Relaxed structures from a DFT study of an N vacancy near the interface of Si3N4 on the polar faces of GaN

They can include metastable forms and reference structures, such as a clean host or a free molecule. Learned potentials proposed many of the starting structures, and made any amorphous part.

A periodic cell (Ga150H42N291Si100, net moment 1 μB), relaxed in HSE06:
583
Lattice="11.0371 11.4701 0 -11.9201 11.4701 0 -0.2932 -0.2245 23.9293" pbc="T T T"
H -4.235 10.29 0.024
H 7.278 10.31 0.026
N -1.758 12.697 0.442
N 0.029 6.625 0.54
N 9.72 12.696 0.454
N -0.413 18.096 0.536
N -2.295 4.401 0.687
N -2.738 15.869 0.678
N 0.762 3.562 0.836
N 2.167 8.853 0.838
N -0.94 9.631 0.791
N -7.177 11.084 0.776
N 4.307 11.085 0.776
N -4.928 13.429 0.814
N 6.555 13.432 0.821
N -8.083 14.178 0.838
N 3.399 14.181 0.837
N 0.322 15.032 0.83
N -5.791 16.445 0.758
N 5.69 16.448 0.764
N 1.719 20.327 0.847
N -1.383 21.102 0.799
N 3.054 5.771 0.885
N -3.174 7.353 0.931
N -6.216 8.075 0.903
N 5.264 8.075 0.897
N -10.239 11.894 0.874
N 1.247 11.898 0.859
N 2.614 17.243 0.885
N -3.616 18.823 0.926
N -4.062 10.396 1.011
N 7.425 10.402 1.018
Ga -3.182 13.963 1.249
Ga -2.248 10.966 1.318
Ga 9.238 10.966 1.341
Ga 8.3 13.964 1.259
Ga -1.787 19.305 1.349
Ga 0.402 1.678 1.369
Ga -0.527 4.871 1.417
Ga 4.753 6.258 1.414
Ga 1.78 7.026 1.368
Ga -1.344 7.835 1.353
Ga 0.841 10.178 1.395
Ga -5.392 11.734 1.449
Ga -0.037 13.146 1.357
Ga -6.231 14.637 1.406
Ga 5.251 14.64 1.412
Ga -0.97 16.338 1.407
Ga -4.076 17.025 1.448
Ga 4.311 17.728 1.419
Ga 1.338 18.496 1.366
Ga 0.392 21.646 1.416
Ga 2.582 4.078 1.468
Ga -3.633 5.557 1.46
Ga -7.565 9.335 1.498
Ga 3.917 9.335 1.494
Ga 6.091 11.736 1.452
Ga -8.547 12.366 1.458
Ga 2.936 12.368 1.453
Ga 2.141 15.549 1.465
Ga -4.48 8.609 1.565
Ga 6.998 8.613 1.557
N 0.352 1.737 3.347
N -0.512 4.827 3.339
N -1.374 7.841 3.315
N -2.26 10.931 3.298
N 9.228 10.921 3.324
N -0.087 13.205 3.335
N -3.124 13.965 3.266
N 8.359 13.965 3.279
N -0.955 16.291 3.328
N -1.819 19.303 3.311
N 2.567 3.995 3.411
N -3.603 5.543 3.382
N 4.815 6.312 3.385
N 1.69 7.086 3.355
N -7.574 9.359 3.417
N 3.91 9.361 3.413
N 0.814 10.118 3.367
N -5.391 11.657 3.402
N 6.095 11.66 3.406
N -8.451 12.409 3.41
N 3.036 12.413 3.405
N -6.272 14.722 3.367
N 5.213 14.727 3.373
N 2.128 15.466 3.408
N -4.049 17.006 3.368
N 4.373 17.782 3.39
N 1.248 18.556 3.353
N 0.356 21.582 3.391
N -4.478 8.606 3.468
N 7.001 8.61 3.461
Ga 0.8 3.504 4.004
Ga -2.267 4.261 3.986
Ga 3.023 5.801 3.979
Ga -0.053 6.596 4.019
Ga -3.128 7.328 4.02
Ga 2.123 8.857 4.024
Ga -0.949 9.641 3.978
Ga -4.024 10.421 4.009
Ga 7.458 10.421 4.016
Ga -10.245 11.913 3.998
Ga 1.242 11.917 3.984
Ga -1.829 12.7 3.989
Ga 9.651 12.696 4.008
Ga -4.911 13.458 3.953
Ga 6.572 13.461 3.961
Ga -8.024 14.196 4.03
Ga 3.46 14.2 4.029
Ga 0.36 14.972 3.994
Ga -2.711 15.728 3.973
Ga -5.822 16.49 4.014
Ga 5.66 16.496 4.024
Ga 2.58 17.272 3.979
Ga -0.497 18.059 4.005
Ga -3.576 18.791 3.999
Ga 1.677 20.326 4.031
Ga -1.398 21.084 4.019
Ga -6.252 8.079 4.062
Ga 5.229 8.078 4.056
Ga -7.138 11.151 4.061
Ga 4.346 11.153 4.059
N -2.263 4.267 5.938
N 3.021 5.8 5.946
N -0.949 9.641 5.938
N -4.916 13.448 5.926
N 6.568 13.451 5.935
N 0.369 14.968 5.95
N -2.708 15.731 5.924
N 2.577 17.272 5.948
N -0.503 18.022 5.946
N -3.606 18.785 5.932
N 0.807 3.504 5.96
N -0.066 6.578 5.965
N -3.136 7.338 5.961
N -6.255 8.092 5.996
N 5.228 8.091 5.992
N 2.134 8.871 5.972
N -4.025 10.408 5.961
N 7.461 10.408 5.967
N -7.14 11.152 6.004
N 4.349 11.155 6.003
N -10.244 11.91 5.972
N 1.25 11.921 5.959
N -1.826 12.684 5.953
N 9.654 12.672 5.972
N -8.025 14.202 5.98
N 3.462 14.209 5.979
N -5.815 16.488 5.955
N 5.672 16.5 5.966
N 1.683 20.341 5.978
N -1.41 21.039 6.005
Ga 0.379 1.725 6.635
Ga -2.712 2.482 6.592
Ga 2.576 4.019 6.601
Ga -0.5 4.785 6.595
Ga -3.595 5.547 6.568
Ga 4.784 6.293 6.594
Ga 1.714 7.081 6.593
Ga -1.376 7.873 6.603
Ga -4.477 8.619 6.579
Ga 7.008 8.618 6.566
Ga -7.59 9.366 6.619
Ga 3.899 9.367 6.613
Ga 0.812 10.146 6.619
Ga -2.262 10.904 6.61
Ga 9.224 10.885 6.641
Ga -5.363 11.672 6.599
Ga 6.125 11.672 6.605
Ga -8.482 12.425 6.626
Ga 3.008 12.431 6.621
Ga -0.06 13.192 6.62
Ga -3.16 13.95 6.578
Ga -6.252 14.702 6.589
Ga 5.234 14.709 6.593
Ga 2.134 15.489 6.595
Ga -0.942 16.238 6.584
Ga -4.047 16.999 6.552
Ga 4.337 17.766 6.601
Ga 1.263 18.551 6.584
Ga 0.351 21.603 6.647
Ga -1.855 19.234 6.663
N -2.718 2.5 8.544
N -0.488 4.796 8.547
N -3.606 5.567 8.505
N -6.712 6.292 8.549
N 4.797 6.291 8.541
N 1.721 7.09 8.535
N -4.486 8.625 8.523
N 7.054 8.622 8.512
N -3.161 13.958 8.531
N -6.249 14.707 8.54
N 5.225 14.707 8.545
N -0.933 16.264 8.535
N -4.039 17.023 8.488
N 1.225 18.581 8.528
N 0.393 1.739 8.608
N 2.582 4.025 8.559
N -1.37 7.904 8.552
N -7.596 9.355 8.559
N 3.916 9.352 8.553
N 0.825 10.146 8.59
N -10.663 10.17 8.612
N -2.261 10.904 8.57
N 9.237 10.91 8.598
N -5.372 11.661 8.561
N 6.121 11.659 8.568
N -8.468 12.443 8.581
N 3.011 12.436 8.577
N -0.05 13.199 8.593
N 2.132 15.494 8.554
Ga -2.276 4.305 9.132
Ga -0.051 6.604 9.14
Ga -3.146 7.355 9.123
Ga -6.251 8.083 9.143
Ga 5.267 8.076 9.134
Ga -2.715 15.76 9.115
Ga -0.574 18.122 9.089
Ga -3.496 18.818 9.054
Ga -1.387 1.237 9.21
Ga 0.837 3.525 9.245
Ga -5.361 5.021 9.158
Ga 3.021 5.806 9.198
Ga -9.361 8.875 9.235
Ga 2.148 8.859 9.219
Ga -4.034 10.395 9.188
Ga 7.472 10.4 9.206
Ga -7.16 11.141 9.179
Ga 4.331 11.141 9.177
Ga -1.83 12.694 9.19
Ga -4.927 13.446 9.185
Ga 6.554 13.45 9.192
Ga -8.017 14.227 9.216
Ga 3.454 14.225 9.214
Ga 0.391 14.989 9.236
Ga -5.789 16.488 9.153
Ga 2.541 17.28 9.196
Ga -0.927 9.677 9.283
Ga -10.205 11.931 9.297
Ga 1.271 11.912 9.279
Ga -1.351 21.173 9.422
N -3.133 7.381 11.038
N -2.716 15.808 11.038
N -0.523 18.13 11.02
N -3.535 18.86 10.983
N -1.414 1.267 11.149
N -2.281 4.352 11.057
N -5.342 4.99 11.109
N 3.016 5.813 11.144
N -0.055 6.641 11.06
N -6.233 8.05 11.08
N 5.266 8.049 11.069
N -7.192 11.097 11.115
N 4.287 11.094 11.114
N -1.852 12.713 11.129
N -5.763 16.463 11.101
N 2.551 17.287 11.141
N 0.835 3.543 11.24
N 2.155 8.836 11.176
N -9.338 8.855 11.191
N -4.044 10.395 11.158
N 7.447 10.407 11.175
N -4.922 13.435 11.153
N 6.551 13.439 11.159
N -8.01 14.243 11.171
N 3.452 14.235 11.169
N 0.386 15.009 11.229
N -0.919 9.744 11.317
N -10.183 11.923 11.278
N 1.28 11.901 11.258
N -1.344 21.297 11.465
Ga -0.96 16.354 11.629
Ga -2.707 2.579 11.704
Ga -0.516 4.875 11.655
Ga -3.61 5.629 11.718
Ga -6.689 6.256 11.706
Ga 4.811 6.254 11.702
Ga -1.385 7.9 11.734
Ga -4.48 8.589 11.706
Ga 7.024 8.588 11.684
Ga 3.944 9.28 11.741
Ga -5.436 11.63 11.716
Ga 6.041 11.631 11.721
Ga -3.14 14.035 11.691
Ga -4.026 17.106 11.688
Ga -1.814 19.421 11.727
Ga 1.68 7.057 11.815
Ga -7.545 9.286 11.751
Ga -0.085 13.189 11.839
Ga -6.239 14.699 11.774
Ga 5.222 14.692 11.774
Ga 1.219 18.544 11.8
Ga 0.359 1.727 11.854
Ga 2.612 4.064 11.922
Ga -2.346 11.002 11.862
Ga 9.127 11.043 11.932
Ga 3.052 12.437 11.857
Ga -8.41 12.451 11.86
Ga 2.16 15.533 11.919
Ga 0.936 10.108 12.004
Ga -10.527 10.142 12.064
H 0.215 1.538 13.397
H -8.129 12.606 13.45
H 3.309 12.59 13.443
H -0.222 12.996 13.383
N -5.809 11.475 13.549
N -2.965 14.418 13.541
N -2.539 2.958 13.558
N -0.681 5.201 13.589
N -3.394 5.777 13.634
N -6.464 6.094 13.602
N 5.021 6.091 13.599
N -1.483 7.816 13.631
N -4.495 8.276 13.596
N 6.99 8.264 13.574
N 5.67 11.493 13.556
N -1.114 16.67 13.568
N -3.826 17.241 13.607
N -1.926 19.278 13.625
N 1.399 7.133 13.738
N -7.417 8.672 13.744
N 4.062 8.673 13.735
N 0.952 18.612 13.728
N 2.952 4.278 13.801
N 2.507 15.749 13.798
N -2.892 11.469 13.937
N -6.338 14.603 13.87
N 5.132 14.603 13.871
H -0.015 4.537 14.01
N -9.884 9.825 13.984
N 1.57 9.816 13.959
N 8.581 11.488 13.963
H -0.447 16.005 13.985
Si -2.323 4.578 14.083
H -7.211 9.605 14.129
H 4.271 9.606 14.119
H -5.371 14.855 14.097
H 6.102 14.855 14.089
Si -2.756 16.041 14.06
Si -3.517 18.877 14.141
Si -3.078 7.416 14.152
Si -5.982 7.602 14.194
Si 5.501 7.602 14.184
Si -0.219 6.837 14.265
Si -0.662 18.305 14.258
Si -7.364 16.113 14.358
Si 4.109 16.114 14.359
H 0.455 2.66 14.465
Si 2.386 8.338 14.477
H -2.154 10.975 14.486
H 9.32 10.991 14.508
H 0.015 14.126 14.457
Si 1.947 19.806 14.483
Si -4.516 11.182 14.623
Si 6.957 11.197 14.635
Si -6.319 12.803 14.574
Si 5.159 12.814 14.587
Si -3.079 13.188 14.708
Si 8.392 13.203 14.73
N 0.558 3.402 15.159
N 0.115 14.87 15.151
Si 2.18 3.912 15.272
Si -10.573 10.599 15.27
Si 0.9 10.596 15.255
N -4.66 12.847 15.279
N 6.811 12.858 15.3
Si 1.736 15.38 15.269
N -10.395 12.276 15.517
N 1.082 12.273 15.51
N -2.267 4.329 15.748
N -0.802 10.645 15.678
N -2.707 15.8 15.727
N -1.241 22.119 15.683
N -8.55 14.212 15.847
N 2.927 14.21 15.845
N -1.373 1.842 15.916
N -5.784 7.644 15.905
N 5.695 7.649 15.896
N -3.01 7.856 15.858
N -4.888 10.174 15.927
N 6.589 10.175 15.926
N -7.259 11.935 15.902
N 4.216 11.935 15.905
N -1.815 13.308 15.904
N -3.454 19.321 15.85
N -0.389 6.785 16.015
N -0.833 18.252 16.008
N -7.216 16.3 16.09
N 4.258 16.299 16.09
Si -0.857 3.464 16.175
N -8.673 8.035 16.173
N 2.809 8.041 16.166
Si -1.303 14.932 16.163
Si -0.095 0.806 16.287
Si -0.539 12.273 16.281
Si 2.581 12.648 16.28
Si -8.893 12.65 16.282
H -2.871 16.584 16.341
H -2.429 5.112 16.365
N 1.951 5.255 16.405
Si -4.441 8.587 16.438
Si 7.039 8.587 16.433
N 1.506 16.722 16.402
Si -1.673 7.58 16.899
Si -7.1 7.925 16.901
Si 4.38 7.927 16.895
N -10.189 10.026 16.906
N 1.291 10.024 16.894
Si -6.205 10.865 16.916
Si 5.271 10.865 16.918
Si -2.115 19.049 16.892
Si -7.385 14.808 16.983
Si 4.09 14.808 16.984
H -5.51 13.513 17.062
H 5.967 13.517 17.065
Si 3.446 5.392 17.205
Si 0.494 5.751 17.156
Si 3 16.862 17.205
Si 0.048 17.218 17.15
Si -0.361 10.195 17.298
Si -0.805 21.668 17.303
N -7.232 9.574 17.521
N 4.248 9.574 17.521
N -0.407 4.214 17.617
Si -8.965 9.158 17.6
Si 2.514 9.16 17.596
N -0.855 15.682 17.607
N -6.234 13.819 17.717
N 5.242 13.82 17.719
H -4.666 6.048 17.844
H -5.109 17.518 17.839
N -1.174 8.911 17.937
N -9.326 12.826 17.927
N 2.148 12.825 17.925
N -1.62 20.381 17.934
N -0.143 0.314 18.008
N -0.584 11.782 18.002
N -2.077 6.429 18.091
N 4.066 6.698 18.098
N 7.084 8.767 18.148
N -2.519 17.899 18.086
N 3.622 18.166 18.102
N 3.501 4.001 18.204
N -4.395 8.766 18.152
N -5.076 11.587 18.174
N 6.402 11.588 18.174
N 3.056 15.471 18.203
H -9.871 12.084 18.337
H 1.601 12.085 18.335
N 0.604 6.746 18.588
N 0.162 18.215 18.583
H -3.18 13.609 18.681
H 8.297 13.614 18.692
Si -3.547 5.99 18.799
Si -3.989 17.459 18.793
Si -4.111 10.358 18.877
Si 7.367 10.359 18.875
Si -9.241 14.197 18.941
Si 2.236 14.196 18.94
Si -1.857 15.357 19.046
N -1.824 2.208 19.125
Si -1.413 3.889 19.053
N -2.267 13.676 19.119
Si -6.02 12.744 19.151
Si 5.458 12.745 19.152
N -3.119 4.426 19.342
N -9.365 8.84 19.333
N 2.113 8.842 19.331
N -3.563 15.894 19.336
Si -1.112 0.682 19.423
Si -0.909 6.511 19.377
Si -1.553 12.152 19.418
Si -1.352 17.98 19.371
N -2.5 10.67 19.496
N 8.978 10.67 19.496
Si -1.369 9.294 19.636
Si -1.813 20.763 19.634
Si -4.975 8.122 19.716
Si 6.504 8.121 19.713
Si 4.278 6.274 19.82
Si 3.836 17.744 19.822
Si 1.605 7.263 19.936
Si 1.162 18.731 19.934
N 1.307 3.027 19.971
N -6.94 11.397 19.953
N 4.539 11.397 19.952
N 0.865 14.497 19.967
N -0.544 4.976 20.078
N -8.097 13.755 20.118
N 3.382 13.755 20.117
N -0.987 16.444 20.071
N -3.979 6.857 20.248
N -6.493 16.369 20.177
N 4.987 16.37 20.178
N -4.421 18.326 20.243
N 2.566 5.859 20.269
N -1.582 7.772 20.319
N -6.581 7.921 20.268
N 4.898 7.921 20.267
N -4.837 9.75 20.316
N 6.642 9.749 20.313
N 2.123 17.327 20.268
N -2.024 19.24 20.315
Si -4.366 4.044 20.439
N -5.52 13.947 20.361
N 5.96 13.947 20.363
Si -4.809 15.513 20.434
N -9.779 11.785 20.503
N 1.701 11.786 20.502
Si 1.129 4.655 20.614
N -0.023 9.886 20.583
Si -9.758 10.058 20.573
Si 1.722 10.059 20.571
Si 0.686 16.124 20.609
N -0.466 21.355 20.581
Si -6.694 9.736 20.799
Si 4.785 9.736 20.798
Si -8.145 12.194 20.8
Si 3.335 12.195 20.799
Si -7.021 14.828 20.757
Si 4.458 14.829 20.757
N -0.485 0.93 21.141
Si 1.134 1.596 21.053
H -0.38 10.698 21.099
N -0.926 12.4 21.136
Si 0.693 13.067 21.051
H -0.823 22.168 21.098
Si -2.786 7.368 21.469
N 0.696 7.356 21.549
H 0.151 8.216 21.499
Si -3.229 18.836 21.465
N 0.253 18.826 21.545
H -0.293 19.685 21.495
N -8.336 9.883 21.666
N 3.143 9.883 21.665
Si -4.215 10.087 21.914
Si 7.263 10.084 21.913
N -4.114 4.297 22.176
N -3.547 11.743 22.151
N 7.932 11.739 22.157
N -4.556 15.767 22.171
N 0.774 4.822 22.323
N -3.279 8.736 22.323
N 8.198 8.733 22.32
N 0.332 16.294 22.318
N -1.934 6.02 22.362
N -5.946 10.143 22.399
N 5.533 10.142 22.397
N -7.403 15.095 22.414
N 4.078 15.096 22.414
N -2.375 17.489 22.357
Si -1.669 1.248 22.511
N 1.676 2.294 22.54
N -1.356 3.024 22.53
H -4.35 12.286 22.485
H 7.13 12.282 22.491
N -7.846 12.401 22.475
N 3.635 12.402 22.474
Si -2.11 12.72 22.503
N 1.237 13.766 22.536
N -1.796 14.495 22.522
H -5.99 6.11 22.566
H 5.492 6.111 22.561
Si -0.168 6.228 22.643
Si -0.61 17.698 22.639
Si -2.509 4.389 22.841
Si -2.95 15.858 22.833
Si -6.134 16.183 22.937
Si 5.345 16.184 22.942
Si 0.38 3.345 23.044
Si -7.425 10.821 22.955
Si 4.056 10.822 22.954
Si -8.493 13.868 23.046
Si 2.988 13.869 23.045
Si -0.06 14.816 23.038
H 1.928 8.63 23.748
H -1.302 9.39 23.701
H -1.74 20.871 23.709
H -6.469 7.905 23.815
H 5.01 7.905 23.809
H -3.958 18.759 23.846
H 1.475 20.113 23.757
H -3.518 7.285 23.851
